Relaxed crystal structures

Ti2Be3Ga (R-3m), relaxed in r2SCAN:
{"group": "R-3m", "cell": {"a": 4.646, "c": 11.627}, "sites": [["Ti", "6c", 0, 0, 0.3734], ["Be", "9d", 0.5, 0, 0.5], ["Ga", "3a", 0, 0, 0]]}

Ti2Be3Ga (R-3m), no spin, relaxed in r2SCAN:
{"group": "R-3m", "cell": {"a": 4.651, "c": 11.52}, "sites": [["Ti", "6c", 0, 0, 0.3768], ["Be", "9d", 0.5, 0, 0.5], ["Ga", "3a", 0, 0, 0]]}

Cr2Be3Ga (R-3m), relaxed in r2SCAN:
{"group": "R-3m", "cell": {"a": 4.496, "c": 11.175}, "sites": [["Cr", "6c", 0, 0, 0.3773], ["Be", "9d", 0.5, 0, 0.5], ["Ga", "3a", 0, 0, 0]]}

Cr2Be3Ga (R-3m), no spin, relaxed in r2SCAN:
{"group": "R-3m", "cell": {"a": 4.34, "c": 10.839}, "sites": [["Cr", "6c", 0, 0, 0.3772], ["Be", "9d", 0.5, 0, 0.5], ["Ga", "3a", 0, 0, 0]]}

Mn2Be3Ga (R-3m), relaxed in r2SCAN:
{"group": "R-3m", "cell": {"a": 4.439, "c": 11.362}, "sites": [["Mn", "6c", 0, 0, 0.3793], ["Be", "9d", 0.5, 0, 0.5], ["Ga", "3a", 0, 0, 0]]}

Fe2Be3Ga (R-3m), relaxed in r2SCAN:
{"group": "R-3m", "cell": {"a": 4.361, "c": 10.947}, "sites": [["Fe", "6c", 0, 0, 0.3778], ["Be", "9d", 0.5, 0, 0.5], ["Ga", "3a", 0, 0, 0]]}

Sc2Be3Ga (R-3m), relaxed in r2SCAN:
{"group": "R-3m", "cell": {"a": 4.896, "c": 12.088}, "sites": [["Sc", "6c", 0, 0, 0.3761], ["Be", "9d", 0.5, 0, 0.5], ["Ga", "3a", 0, 0, 0]]}

Hf2Be3Ga (R-3m), no spin, relaxed in r2SCAN:
{"group": "R-3m", "cell": {"a": 4.875, "c": 11.987}, "sites": [["Hf", "6c", 0, 0, 0.3769], ["Be", "9d", 0.5, 0, 0.5], ["Ga", "3a", 0, 0, 0]]}

Ti2Mn3Ga (C2/m), relaxed in r2SCAN:
{"group": "C2/m", "cell": {"a": 8.383, "b": 5.145, "c": 4.957, "beta": 124.51}, "sites": [["Ti", "4i", 0.3837, 0, 0.6398], ["Mn", "2a", 0, 0, 0], ["Mn", "4e", 0.25, 0.25, 0], ["Ga", "2c", 0, 0, 0.5]]}

Mn2Be3Ga (R-3m), relaxed in LDA:
{"group": "R-3m", "cell": {"a": 4.246, "c": 10.703}, "sites": [["Mn", "6c", 0, 0, 0.3779], ["Be", "9d", 0.5, 0, 0.5], ["Ga", "3a", 0, 0, 0]]}
